Relaxed structures from a DFT study of an O vacancy near the interface of HfSiO4 on Si(001)

They can include metastable forms and reference structures, such as a clean host or a free molecule. Learned potentials proposed many of the starting structures, and made any amorphous part.

A periodic cell (H4Hf19O87Si123, charge +2), relaxed in r2SCAN:
233
Lattice="10.8885 0 0 0 10.8885 0 -1.2979 0.0441 32.6726" pbc="T T T"
O 9.181 1.439 0.115
O 1.077 3.862 0.1
Si 0.169 5.175 0.503
Si 4.626 5.734 0.516
Si 5.528 10.185 0.54
Si 8.061 2.549 0.592
Si 10.27 0.371 0.734
Si 2.179 2.817 0.738
Si 2.41 7.923 0.706
Si 7.334 8.614 0.673
Si 6.396 1.277 1.702
Si 9.242 4.179 1.784
Si 6.305 6.846 1.819
Si 3.718 9.488 1.889
Si 9.108 9.562 1.887
Si 3.685 4.115 1.956
Si 0.958 1.398 2.098
Si 1.011 6.711 2.08
Si 7.773 5.479 3.112
Si 5.103 2.677 3.153
Si 10.468 8.166 3.241
Si 7.758 0.044 3.253
Si 10.499 2.845 3.331
Si 5.017 8.133 3.322
Si 2.37 10.859 3.272
Si 2.385 5.415 3.434
Si 6.468 4.07 4.522
Si 3.726 1.374 4.591
Si 9.131 1.414 4.615
Si 9.09 6.814 4.579
Si 0.987 9.503 4.608
Si 6.409 9.546 4.618
Si 0.976 4.099 4.739
Si 3.727 6.803 4.736
Si 10.522 0.025 5.94
Si 5.064 0.021 5.98
Si 2.365 2.703 6.003
Si 7.792 2.759 5.976
Si 5.133 5.414 5.973
Si 10.471 5.492 5.993
Si 2.336 8.181 6.023
Si 7.773 8.179 5.971
Si 6.436 1.385 7.326
Si 3.74 4.082 7.33
Si 9.163 9.546 7.303
Si 0.994 1.35 7.356
Si 9.149 4.109 7.362
Si 0.964 6.825 7.354
Si 6.45 6.801 7.361
Si 3.711 9.553 7.364
Si 2.357 0.014 8.737
Si 7.804 0.011 8.665
Si 5.096 2.741 8.695
Si 10.528 2.739 8.706
Si 2.362 5.455 8.667
Si 7.811 5.462 8.741
Si 5.079 8.175 8.713
Si 10.514 8.202 8.692
Si 9.143 1.366 10.044
Si 3.751 1.394 10.059
Si 1.032 4.102 10.055
Si 6.436 4.092 10.085
Si 3.697 6.811 10.059
Si 9.181 6.847 10.073
Si 0.989 9.524 10.076
Si 6.47 9.544 10.063
Si 5.115 0.036 11.413
Si 7.782 2.702 11.432
Si 2.425 2.77 11.42
Si -0.319 5.489 11.399
Si 5.069 5.469 11.424
Si 2.351 8.165 11.444
Si -0.383 10.896 11.395
Si 7.827 8.193 11.45
Si 1.037 1.362 12.667
Si 9.184 4.107 12.681
Si 3.754 9.556 12.739
Si 1.012 6.81 12.848
Si 6.431 6.827 12.776
Si 9.182 9.565 12.828
Si 6.428 1.362 12.866
Si 3.769 4.12 12.851
Si -0.289 2.754 13.954
Si 2.369 0.022 14.054
Si 7.79 5.394 14.052
Si 5.109 8.251 14.141
Si 2.414 5.479 14.224
Si -0.36 8.19 14.197
Si 7.807 10.887 14.227
Si 5.097 2.749 14.268
Si 9.274 1.458 15.344
Si 1.003 4.037 15.436
Si 9.038 6.825 15.417
Si 3.604 1.38 15.528
Si 1.104 9.552 15.502
Si 6.551 4.079 15.605
Si 3.822 6.871 15.559
Si 6.466 9.514 15.667
Si -0.544 5.321 16.579
Si -0.173 0.216 16.679
Si 5.588 5.892 16.735
Si 8.317 3.001 16.825
Si 7.276 7.573 16.836
Si 4.859 10.803 16.831
Si 1.968 2.461 16.916
Si 2.751 8.506 16.88
O 9.32 4.24 17.29
O 0.858 1.297 17.463
O 0.312 6.236 17.634
O 3.846 9.643 17.598
H 9.919 10.387 17.705
O 5.325 0.853 18.105
H 5.225 5.588 18.145
O 8.155 2.101 18.159
O 2.35 3.006 18.402
O 2.229 8.108 18.406
O 7.614 7.62 18.453
Hf 0.587 7.178 19.279
Si 4.749 1.015 19.595
O 3.114 0.655 19.659
O 9.973 8.6 19.762
O -0.35 0.496 19.915
O 9.796 5.885 19.922
Hf 3.203 9.44 19.924
Hf 8.788 1.764 19.982
Hf 1.471 2.087 19.962
O -0.209 3.224 20.066
O 5.049 2.461 20.226
Hf 8.31 7.344 20.244
O 7.457 0.429 20.346
O 4.191 5.095 20.326
O 1.763 6.199 20.447
O 1.292 9.317 20.362
O 5.172 10.515 20.428
O 8.268 3.661 20.562
Si -0.222 9.883 20.55
Si 9.695 4.405 20.66
O 3.961 7.755 20.665
Si 4.187 3.619 21.01
Si 3.28 6.269 20.985
O 2.661 3.13 21.115
O 7.702 9.017 21.234
Si 6.599 10.315 21.408
O 7.234 6.203 21.499
O 1.299 1.028 22.024
O -0.634 9.929 22.118
O 9.199 1.658 22.224
O -0.817 4.708 22.204
O 3.151 9.902 22.151
O 4.943 3.895 22.444
O 9.433 7.366 22.377
O 5.779 9.153 22.46
O 3.311 6.336 22.589
O 6.796 0.466 22.7
Si 2.585 0.387 22.851
Hf 6.682 5.023 23.099
Hf 7.416 7.966 23.092
Hf 4.107 8.139 23.051
O 3.755 1.433 23.154
Si 7.859 1.576 23.191
Si 9.819 5.991 23.158
Hf -0.317 0.453 23.358
O 7.027 2.918 23.511
O 5.822 6.799 23.521
O 8.4 5.768 23.967
O 0.359 5.983 23.997
O 2.066 8.196 24.06
O 1.72 0.056 24.227
Hf 4.8 2.73 24.208
O 8.696 0.999 24.481
O 7.761 9.059 24.66
Si 1.352 6.943 24.798
O 4.518 8.524 24.958
O -0.499 10.112 25.04
O 5.842 4.589 25.084
O 3.291 3.602 25.231
O 5.412 1.329 25.477
O 2.885 6.325 25.58
Hf 1.352 9.475 25.715
Hf 8.555 10.314 25.862
O 0.547 7.665 25.973
Si 3.943 7.768 26.211
Si 2.94 4.756 26.27
O 1.452 4.633 26.913
Si 5.759 1.52 27.021
Hf 6.098 4.833 27.013
O 2.874 8.64 26.976
O 9.753 0.989 27.118
O 5.212 7.251 27.169
O 6.424 2.963 27.276
O 7.058 0.529 27.393
O 8.714 9.049 27.406
O 1.094 10.433 27.423
O 4.032 4.909 27.464
O 7.925 5.234 27.719
O 4.299 1.566 27.831
Si 0.28 0.797 27.9
O 1.388 2.045 27.871
Hf 0.832 4.094 28.647
Si 2.935 1.843 28.651
O 9.68 3.245 28.651
Si 5.394 7.966 28.699
Hf 8.473 1.202 28.789
O 4.856 9.467 28.779
Si 8.882 4.7 28.893
Si 8.337 8.759 28.921
O -0.628 5.586 29.024
O 6.971 7.899 29.085
O 2.772 3.315 29.348
O -0.287 0.68 29.437
O 5.612 4.377 29.5
O 2.673 0.594 29.595
O 4.368 7.116 29.635
O 8.403 10.232 29.698
O 7.188 2.195 29.809
O 1.722 5.586 29.78
O 9.587 8.117 29.791
Hf 3.155 9.608 29.842
Hf 3.793 5.18 29.87
O 1.315 8.775 29.908
O 8.065 4.584 30.289
Si 6.744 3.633 30.413
Hf 0.256 6.875 30.501
Hf -0.435 9.853 30.617
O 3.719 9.991 31.641
O 3.856 5.125 31.783
O -0.953 6.032 31.758
O 6.228 3.379 31.909
H 6.401 8.294 31.941
O 0.208 8.442 32.064
O -1.054 10.845 32.103
H 1.545 2.173 32.256
O 2.116 6.83 32.62

A periodic cell (H4Hf19O87Si123, charge +1, net moment 1 μB), relaxed in r2SCAN:
233
Lattice="10.8885 0 0 0 10.8885 0 -1.2979 0.0441 32.6726" pbc="T T T"
O 9.176 1.441 0.122
O 1.077 3.868 0.108
Si 0.166 5.179 0.517
Si 4.617 5.741 0.531
Si 8.06 2.551 0.607
Si 5.529 10.194 0.57
Si 10.267 0.375 0.745
Si 2.407 7.925 0.72
Si 7.329 8.619 0.695
Si 2.177 2.823 0.754
Si 6.397 1.282 1.723
Si 9.241 4.181 1.798
Si 6.299 6.846 1.833
Si 3.716 9.487 1.905
Si 9.108 9.566 1.901
Si 3.683 4.121 1.972
Si 0.956 1.401 2.11
Si 1.01 6.712 2.094
Si 7.775 5.483 3.124
Si 5.1 2.682 3.167
Si 7.761 0.048 3.271
Si 10.498 2.846 3.345
Si 5.014 8.133 3.337
Si 10.466 8.168 3.252
Si 2.369 10.862 3.283
Si 2.385 5.42 3.448
Si 6.468 4.073 4.535
Si 3.725 1.374 4.605
Si 9.132 1.417 4.635
Si 9.091 6.816 4.594
Si 0.985 9.506 4.62
Si 6.409 9.547 4.633
Si 0.975 4.102 4.755
Si 3.726 6.805 4.753
Si 5.062 0.025 5.992
Si 10.522 0.027 5.954
Si 2.366 2.703 6.016
Si 7.792 2.762 5.99
Si 5.132 5.417 5.987
Si 10.47 5.497 6.006
Si 2.336 8.184 6.036
Si 7.776 8.179 5.984
Si 6.436 1.387 7.339
Si 3.741 4.082 7.342
Si 9.165 9.546 7.316
Si 0.996 1.351 7.369
Si 9.151 4.111 7.374
Si 0.964 6.827 7.367
Si 6.452 6.802 7.373
Si 3.712 9.555 7.377
Si 2.359 0.016 8.748
Si 7.805 0.013 8.674
Si 5.097 2.742 8.706
Si 10.529 2.74 8.714
Si 2.364 5.457 8.676
Si 5.08 8.175 8.722
Si 10.515 8.204 8.702
Si 7.814 5.465 8.752
Si 3.754 1.395 10.071
Si 9.144 1.367 10.053
Si 1.034 4.104 10.064
Si 6.439 4.094 10.094
Si 3.699 6.811 10.069
Si 9.183 6.85 10.085
Si 0.992 9.525 10.086
Si 6.471 9.544 10.072
Si 5.117 0.037 11.418
Si 7.785 2.703 11.436
Si 2.427 2.771 11.424
Si -0.318 5.49 11.403
Si 5.073 5.473 11.429
Si 2.354 8.166 11.449
Si -0.381 10.898 11.398
Si 7.828 8.194 11.456
Si 1.04 1.362 12.669
Si 9.186 4.108 12.684
Si 3.755 9.557 12.744
Si 6.434 6.829 12.784
Si 9.184 9.567 12.832
Si 6.433 1.362 12.871
Si 3.772 4.12 12.853
Si 1.014 6.811 12.852
Si -0.286 2.755 13.944
Si 2.37 0.023 14.046
Si 7.793 5.396 14.045
Si 5.113 8.254 14.134
Si 2.418 5.481 14.218
Si -0.357 8.193 14.195
Si 7.81 10.888 14.229
Si 5.1 2.748 14.265
Si 9.28 1.464 15.341
Si 1.007 4.034 15.424
Si 9.04 6.825 15.411
Si 3.603 1.378 15.521
Si 3.826 6.874 15.549
Si 1.107 9.559 15.5
Si 6.558 4.079 15.597
Si 6.469 9.51 15.664
Si -0.542 5.314 16.558
Si -0.166 0.226 16.673
Si 5.592 5.893 16.719
Si 8.319 3.006 16.812
Si 7.277 7.569 16.818
Si 4.864 10.803 16.816
Si 1.974 2.464 16.899
Si 2.754 8.507 16.858
O 9.327 4.238 17.285
O 0.863 1.305 17.477
O 0.317 6.224 17.623
O 3.846 9.645 17.598
H 9.923 10.395 17.698
O 5.331 0.853 18.095
H 5.225 5.584 18.127
O 8.149 2.115 18.156
O 2.362 3.013 18.387
O 7.614 7.621 18.442
O 2.236 8.101 18.39
Hf 0.592 7.175 19.255
O 3.118 0.654 19.648
Si 4.753 1.014 19.582
O 9.981 8.597 19.753
O -0.354 0.498 19.906
Hf 1.47 2.082 19.923
O 9.796 5.885 19.911
Hf 3.208 9.436 19.882
Hf 8.786 1.77 19.968
O -0.211 3.221 20.049
O 5.052 2.458 20.219
Hf 8.314 7.345 20.224
O 7.459 0.431 20.337
O 4.189 5.092 20.317
O 1.302 9.331 20.34
O 1.762 6.198 20.433
O 5.175 10.511 20.414
Si -0.215 9.884 20.535
O 8.272 3.664 20.571
Si 9.703 4.406 20.649
O 3.958 7.757 20.653
Si 4.181 3.614 20.998
Si 3.278 6.27 20.971
O 2.656 3.121 21.094
O 7.708 9.017 21.223
Si 6.601 10.311 21.392
O 7.241 6.205 21.489
O 1.295 1.027 22.016
O -0.627 9.924 22.104
O 3.153 9.902 22.146
O 9.197 1.654 22.22
O -0.789 4.711 22.188
O 4.937 3.893 22.433
O 9.435 7.364 22.384
O 5.781 9.146 22.443
O 3.309 6.338 22.576
O 6.795 0.456 22.691
Si 2.583 0.386 22.84
Hf 4.101 8.143 23.031
O 3.751 1.435 23.148
Hf 6.684 5.018 23.08
Hf 7.416 7.963 23.077
Si 7.855 1.569 23.183
Si 9.825 5.983 23.152
Hf -0.318 0.45 23.343
O 7.018 2.91 23.499
O 5.827 6.791 23.507
O 8.407 5.735 23.953
O 0.361 5.977 24
O 2.065 8.194 24.052
O 1.72 0.056 24.219
Hf 4.797 2.732 24.199
O 8.688 0.994 24.476
O 7.761 9.05 24.654
Si 1.352 6.943 24.795
O 4.529 8.512 24.938
O -0.502 10.11 25.028
O 5.845 4.585 25.077
O 3.287 3.605 25.224
O 5.406 1.329 25.471
O 2.884 6.324 25.576
Hf 1.352 9.478 25.706
Hf 8.555 10.308 25.854
O 0.545 7.667 25.967
Si 3.946 7.769 26.195
Si 2.939 4.756 26.268
O 1.452 4.633 26.913
O 2.878 8.651 26.946
Si 5.753 1.516 27.016
Hf 6.096 4.829 27.008
O 9.747 0.986 27.114
O 5.206 7.256 27.164
O 6.417 2.959 27.273
O 7.05 0.523 27.386
O 8.715 9.051 27.406
O 1.089 10.434 27.413
O 4.035 4.906 27.457
O 7.922 5.227 27.721
O 4.291 1.561 27.824
Si 0.272 0.793 27.899
O 1.382 2.043 27.872
Si 2.929 1.841 28.648
Hf 0.83 4.096 28.65
O 9.678 3.242 28.651
Si 5.387 7.963 28.699
Hf 8.468 1.191 28.791
O 4.84 9.46 28.79
Si 8.88 4.696 28.896
Si 8.335 8.759 28.921
O -0.631 5.582 29.029
O 6.967 7.9 29.075
O 2.771 3.313 29.344
O -0.298 0.672 29.431
O 5.605 4.363 29.506
O 2.669 0.597 29.599
O 4.376 7.1 29.636
O 8.387 10.23 29.699
O 7.186 2.189 29.809
O 1.72 5.581 29.783
O 9.585 8.116 29.791
Hf 3.79 5.174 29.886
O 1.325 8.771 29.916
Hf 3.153 9.615 29.875
O 8.06 4.579 30.29
Si 6.74 3.625 30.419
Hf 0.254 6.878 30.517
Hf -0.437 9.846 30.632
O 3.721 10.01 31.665
O 3.849 5.128 31.795
O -0.962 6.035 31.767
O 6.227 3.373 31.915
H 6.389 8.306 31.958
O 0.202 8.447 32.076
O -1.064 10.852 32.106
H 1.542 2.181 32.271
O 2.107 6.833 32.615

A periodic cell (H4Hf19O87Si123, charge +1, net moment 1 μB), relaxed in r2SCAN:
233
Lattice="10.8885 0 0 0 10.8885 0 -1.2979 0.0441 32.6726" pbc="T T T"
O 9.216 1.432 0.139
O 1.139 3.893 0.116
O 3.567 6.783 0.076
Si 0.203 5.195 0.495
Si 8.105 2.552 0.605
Si 4.719 5.681 0.574
Si 5.576 10.196 0.613
Si 10.308 0.358 0.741
Si 2.503 7.891 0.735
Si 7.376 8.611 0.71
Si 2.224 2.829 0.751
Si 6.452 1.28 1.744
Si 9.299 4.174 1.798
Si 6.382 6.821 1.855
Si 3.762 9.48 1.936
Si 9.153 9.558 1.914
Si 3.731 4.092 2.004
Si 1 1.396 2.1
Si 1.062 6.702 2.09
Si 7.84 5.465 3.144
Si 5.148 2.662 3.194
Si 7.808 0.037 3.284
Si 10.544 2.834 3.345
Si 5.066 8.111 3.344
Si 10.521 8.158 3.253
Si 2.409 10.86 3.291
Si 2.421 5.404 3.457
Si 6.514 4.065 4.547
Si 3.765 1.361 4.619
Si 9.178 1.409 4.638
Si 9.147 6.808 4.601
Si 1.027 9.501 4.624
Si 6.452 9.531 4.637
Si 1.014 4.087 4.76
Si 3.767 6.792 4.755
Si 10.562 0.017 5.96
Si 2.404 2.695 6.024
Si 7.833 2.751 5.996
Si 5.172 5.405 5.993
Si 10.515 5.483 6.015
Si 2.376 8.176 6.036
Si 7.818 8.168 5.987
Si 5.103 10.894 5.999
Si 6.472 1.376 7.34
Si 3.777 4.075 7.347
Si 9.2 9.54 7.32
Si 1.031 1.343 7.374
Si 9.186 4.104 7.379
Si 1.004 6.821 7.369
Si 6.488 6.795 7.375
Si 3.747 9.544 7.382
Si -0.326 2.732 8.72
Si 5.13 2.732 8.708
Si 2.398 5.45 8.681
Si -0.339 8.195 8.705
Si 5.114 8.167 8.727
Si 7.837 10.892 8.678
Si 7.845 5.455 8.756
Si 2.391 10.894 8.752
Si 3.783 1.388 10.071
Si 9.173 1.361 10.054
Si 1.064 4.099 10.065
Si 6.465 4.087 10.095
Si 3.729 6.806 10.072
Si 9.212 6.843 10.084
Si 1.02 9.519 10.088
Si 6.5 9.539 10.074
Si 5.143 0.03 11.422
Si 7.809 2.697 11.44
Si 2.455 2.766 11.428
Si -0.29 5.484 11.407
Si 5.097 5.463 11.434
Si -0.356 10.89 11.403
Si 2.38 8.159 11.454
Si 7.854 8.187 11.459
Si 1.062 1.36 12.67
Si 9.208 4.104 12.685
Si 3.779 9.552 12.746
Si 6.454 6.825 12.784
Si 9.206 9.561 12.834
Si 6.452 1.359 12.872
Si 3.794 4.117 12.859
Si 1.037 6.806 12.856
Si -0.266 2.752 13.954
Si 2.39 0.02 14.055
Si 7.812 5.392 14.055
Si 5.128 8.246 14.15
Si 2.436 5.476 14.231
Si -0.338 8.185 14.201
Si 7.828 10.882 14.23
Si 5.117 2.744 14.272
Si 9.293 1.458 15.34
Si 1.019 4.037 15.437
Si 9.055 6.824 15.421
Si 3.618 1.38 15.529
Si 1.123 9.551 15.5
Si 6.57 4.079 15.603
Si 3.836 6.87 15.569
Si 6.482 9.516 15.67
Si -0.528 5.321 16.582
Si -0.159 0.213 16.673
Si 5.606 5.889 16.735
Si 8.332 2.999 16.818
Si 7.289 7.575 16.834
Si 4.869 10.801 16.828
Si 1.979 2.462 16.917
Si 2.76 8.508 16.887
O 9.338 4.235 17.287
O 0.869 1.294 17.456
O 0.328 6.24 17.63
O 3.858 9.643 17.59
H 9.933 10.376 17.692
O 5.323 0.862 18.097
O 8.154 2.092 18.14
H 5.252 5.581 18.146
O 2.348 3.016 18.398
O 7.613 7.625 18.448
O 2.221 8.125 18.406
Hf 0.573 7.199 19.276
O 3.098 0.669 19.638
Si 4.732 1.028 19.581
O 9.954 8.616 19.745
O -0.374 0.505 19.892
O 9.789 5.896 19.904
Hf 3.185 9.46 19.948
Hf 8.769 1.766 19.976
Hf 1.452 2.097 19.963
O -0.219 3.238 20.058
O 5.029 2.48 20.198
O 7.432 0.433 20.322
O 4.162 5.114 20.295
Hf 8.298 7.35 20.25
O 1.742 6.221 20.447
O 1.267 9.327 20.354
O 5.148 10.53 20.417
O 8.253 3.673 20.518
Si -0.248 9.897 20.54
Si 9.677 4.416 20.642
O 3.947 7.768 20.657
Si 4.168 3.64 20.983
Si 3.263 6.284 20.978
O 2.642 3.153 21.099
O 7.677 9.028 21.222
Si 6.575 10.325 21.397
O 7.221 6.197 21.476
O 1.267 1.04 21.987
O -0.669 9.947 22.101
O 3.125 9.924 22.136
O 9.166 1.674 22.197
O -0.856 4.719 22.191
O 9.415 7.38 22.341
O 4.928 3.921 22.409
O 5.754 9.171 22.449
O 3.295 6.342 22.579
O 6.764 0.489 22.673
Si 2.547 0.41 22.832
O 3.707 1.47 23.113
Hf 6.669 5.033 23.098
Si 9.803 6.014 23.139
Hf 7.394 7.982 23.088
Hf 4.088 8.146 23.054
Si 7.827 1.596 23.171
Hf -0.361 0.465 23.358
O 7.012 2.948 23.476
O 5.8 6.81 23.485
O 8.383 5.81 23.952
O 0.349 6.013 23.958
O 2.055 8.223 24.035
O 1.675 0.085 24.204
Hf 4.738 2.779 24.179
O 8.662 1.013 24.452
O 7.729 9.058 24.654
Si 1.338 6.972 24.777
O 4.54 8.509 24.943
O -0.551 10.133 25.014
O 5.801 4.605 25.056
O 3.232 3.639 25.195
O 5.368 1.346 25.38
O 2.844 6.351 25.57
Hf 1.303 9.503 25.712
O 0.506 7.689 25.934
Hf 8.5 10.333 25.872
Si 3.925 7.806 26.21
Si 2.883 4.78 26.257
Si 5.675 1.508 26.938
O 1.393 4.648 26.88
O 2.842 8.718 26.891
Hf 6.031 4.822 27.008
O 9.645 1.005 27.085
O 6.327 2.948 27.234
O 5.146 7.272 27.195
O 6.951 0.505 27.301
O 3.978 4.912 27.443
O 8.674 9.138 27.448
O 0.97 10.421 27.422
O 4.192 1.542 27.694
O 7.861 5.208 27.681
O 1.292 2.027 27.84
Si 0.158 0.798 27.884
Si 2.865 1.829 28.571
O 9.669 3.274 28.622
Hf 0.772 4.089 28.619
Hf 8.344 1.101 28.79
Si 5.354 7.928 28.762
Si 8.841 4.701 28.851
O 4.722 9.387 28.895
O -0.693 5.625 28.955
Si 8.281 8.829 28.975
O 6.952 7.882 29.066
O 2.725 3.298 29.267
O -0.441 0.646 29.399
O 5.546 4.304 29.503
O 2.655 0.617 29.554
O 4.439 6.963 29.682
O 8.068 10.27 29.71
O 7.139 2.186 29.801
O 1.651 5.51 29.823
O 9.608 8.251 29.781
O 1.414 8.478 29.821
Hf 3.736 5.117 29.914
Hf 3.04 9.642 29.985
O 8.02 4.589 30.247
Si 6.715 3.621 30.405
Hf 0.187 6.889 30.414
Hf -0.185 9.885 30.699
O 3.761 10.048 31.731
O 3.859 5.032 31.832
O -1.002 6.048 31.758
O 6.266 3.381 31.931
H 6.433 8.302 31.975
O 0.335 8.389 32.082
O -1.021 10.812 32.132
H 1.595 2.187 32.275

A periodic cell (H4Hf19O87Si123, charge +2), relaxed in r2SCAN:
233
Lattice="10.8885 0 0 0 10.8885 0 -1.2979 0.0441 32.6726" pbc="T T T"
O 9.234 1.419 0.125
O 1.188 3.91 0.06
O 3.59 6.804 0.071
Si 0.243 5.207 0.429
Si 4.823 5.754 0.386
Si 5.624 10.251 0.448
Si 8.091 2.493 0.611
Si 7.423 8.644 0.598
Si 10.343 0.346 0.682
Si 2.265 2.85 0.718
Si 2.537 7.912 0.694
Si 9.321 4.169 1.711
Si 6.482 1.23 1.762
Si 6.444 6.858 1.758
Si 3.829 9.515 1.835
Si 3.841 4.126 1.857
Si 9.178 9.559 1.861
Si 1.028 1.406 2.046
Si 1.096 6.711 2.036
Si 5.181 2.674 3.134
Si 7.877 5.478 3.066
Si 10.549 8.158 3.2
Si 2.455 10.867 3.217
Si 7.85 0.011 3.27
Si 10.564 2.842 3.283
Si 5.115 8.132 3.255
Si 2.501 5.404 3.351
Si 6.553 4.074 4.474
Si 9.182 6.802 4.541
Si 1.068 9.507 4.55
Si 3.798 1.369 4.554
Si 9.216 1.41 4.586
Si 6.49 9.512 4.595
Si 1.076 4.09 4.665
Si 3.814 6.804 4.666
Si 10.602 0.013 5.911
Si 7.862 2.755 5.946
Si 5.208 5.411 5.932
Si 5.135 10.895 5.948
Si 2.435 2.693 5.972
Si 10.565 5.477 5.951
Si 2.413 8.175 5.97
Si 7.853 8.151 5.954
Si 1.065 1.337 7.319
Si 6.506 1.373 7.285
Si 3.814 4.075 7.283
Si 9.229 4.097 7.315
Si 1.044 6.82 7.305
Si 6.521 6.78 7.327
Si 3.778 9.539 7.319
Si 9.238 9.532 7.266
Si 2.433 5.447 8.64
Si 7.869 10.884 8.642
Si -0.297 2.718 8.683
Si 5.157 2.726 8.672
Si 7.878 5.438 8.72
Si -0.306 8.185 8.67
Si 5.14 8.159 8.687
Si 2.42 10.883 8.714
Si 9.204 1.349 10.016
Si 3.809 1.373 10.025
Si 1.094 4.09 10.008
Si 3.763 6.798 10.032
Si 9.24 6.829 10.037
Si 6.525 9.527 10.021
Si 6.499 4.069 10.057
Si 1.057 9.504 10.05
Si 7.839 2.676 11.429
Si 2.475 2.759 11.4
Si 5.128 5.448 11.418
Si -0.264 5.463 11.378
Si 2.412 8.146 11.443
Si 7.869 8.167 11.43
Si -0.332 10.871 11.389
Si 5.166 10.9 11.397
Si 1.088 1.353 12.635
Si 9.233 4.095 12.661
Si 3.819 9.532 12.728
Si 6.473 1.332 12.843
Si 3.818 4.099 12.828
Si 1.06 6.776 12.82
Si 6.476 6.813 12.768
Si 9.214 9.53 12.797
Si 2.424 0.022 14.04
Si -0.253 2.733 13.968
Si 7.844 5.377 14.069
Si 2.459 5.456 14.226
Si -0.334 8.144 14.173
Si 5.151 8.218 14.176
Si 7.827 10.835 14.222
Si 5.142 2.726 14.258
Si 9.286 1.411 15.306
Si 1.052 4.013 15.427
Si 9.075 6.806 15.438
Si 1.127 9.527 15.403
Si 3.66 1.373 15.514
Si 6.59 4.053 15.591
Si 3.834 6.849 15.579
Si 6.515 9.469 15.696
Si -0.167 0.145 16.618
Si -0.5 5.289 16.626
Si 5.6 5.841 16.748
Si 8.35 2.933 16.845
Si 1.984 2.41 16.932
Si 7.313 7.509 16.934
Si 2.708 8.517 16.869
Si 4.884 10.775 16.856
O 9.358 4.176 17.244
O 0.877 1.228 17.32
O 3.831 9.627 17.487
H 9.957 10.296 17.65
O 0.305 6.177 17.696
O 5.342 0.788 18.142
O 8.204 2.028 18.15
H 5.223 5.468 18.133
O 2.023 8.22 18.308
O 2.327 2.939 18.407
O 7.629 7.501 18.527
Hf 0.568 7.161 19.364
O 3.134 0.623 19.647
Si 4.767 0.985 19.646
O 9.89 8.549 19.808
O -0.333 0.432 19.874
Hf 8.828 1.705 20.035
Hf 3.179 9.42 20.046
Hf 1.512 2.092 20.088
O 9.812 5.866 20.051
O 4.143 7.728 20.052
O 5.073 2.442 20.24
O -0.117 3.248 20.213
O 7.487 0.373 20.342
O 4.339 5.048 20.282
O 1.949 6.243 20.34
Hf 8.23 7.259 20.423
O 1.24 9.181 20.407
O 8.327 3.629 20.515
O 5.178 10.527 20.522
Si -0.259 9.825 20.558
Si 9.718 4.38 20.794
Si 3.523 6.38 20.75
Si 4.253 3.622 21.044
O 2.705 3.186 21.139
O 7.574 8.962 21.301
Si 6.605 10.339 21.487
O 7.037 6.199 21.703
O 1.371 0.926 21.932
O 3.145 9.75 22.128
O -0.657 9.893 22.116
O 9.313 1.639 22.16
O 3.622 6.63 22.321
O 9.99 4.738 22.361
O 9.285 7.346 22.378
O 4.919 3.87 22.529
O 5.718 9.215 22.646
O 6.899 0.54 22.698
Si 2.651 0.298 22.782
O 3.829 1.351 22.898
Si 8.003 1.631 23.184
Hf 7.332 7.968 23.232
Si 9.674 6.044 23.285
Hf -0.206 0.364 23.386
O 7.324 3.072 23.436
Hf 6.556 5.003 23.397
Hf 4.148 8.179 23.436
O 5.73 6.93 23.968
O 8.252 5.888 24.097
O 2.108 8.017 24.11
O 1.838 0.049 24.176
Hf 4.571 2.642 24.224
O 0.034 6.258 24.265
O 8.884 0.948 24.405
O 7.824 9.102 24.689
O 5.593 1.198 25.02
Si 1.368 6.835 24.962
O -0.243 9.982 24.995
O 5.603 4.314 25.2
O 2.442 5.639 25.225
O 3.991 9.325 25.204
O 2.973 3.071 25.304
Hf 1.779 9.469 25.809
Hf 8.84 10.255 25.852
Si 2.49 4.339 26.192
O 1.076 7.683 26.315
Si 5.739 0.868 26.589
Si 4.651 9.637 26.683
O 1.018 4.245 26.895
O 7.299 0.49 26.962
O 9.711 1.137 26.995
Hf 5.664 4.268 27.247
O 5.673 8.454 27.16
O 5.523 2.319 27.301
O 1.003 10.498 27.332
O 3.537 4.509 27.451
O 8.927 9.107 27.455
O 3.268 9.498 27.534
O 7.571 4.621 27.752
Si 0.093 0.751 27.875
O 1.097 1.975 28.344
O 5.092 6.178 28.505
Si 5.706 7.69 28.616
Hf 8.275 1.044 28.688
Hf 0.56 4.066 28.747
O 9.547 3.191 28.898
Si 8.386 8.844 28.945
O 3.592 0.876 29.033
Si 8.616 4.57 28.989
O -0.964 5.602 29.034
O 7.284 7.646 29.054
O -0.707 0.356 29.264
Si 2.315 1.683 29.5
O 5.238 3.841 29.517
O 7.75 10.222 29.508
Hf 3.634 5.071 29.634
O 1.586 5.703 29.598
O 4.764 8.495 29.645
Hf 3.283 9.808 29.697
O 7.103 2.067 29.812
O 2.366 3.293 29.847
O -1.154 8.493 29.853
O 1.568 8.735 29.894
O 7.706 4.544 30.345
Si 6.512 3.416 30.436
Hf 0.142 6.996 30.351
O 1.603 0.578 30.486
Hf 0.149 10.068 30.708
O 3.955 5.38 31.54
O 3.841 10.314 31.582
O -0.958 6.074 31.704
H 6.553 8.293 31.902
O 6.073 3.206 31.973
O 0.388 8.402 32.04
O -1.004 10.781 32.081
H 1.64 2.162 32.295
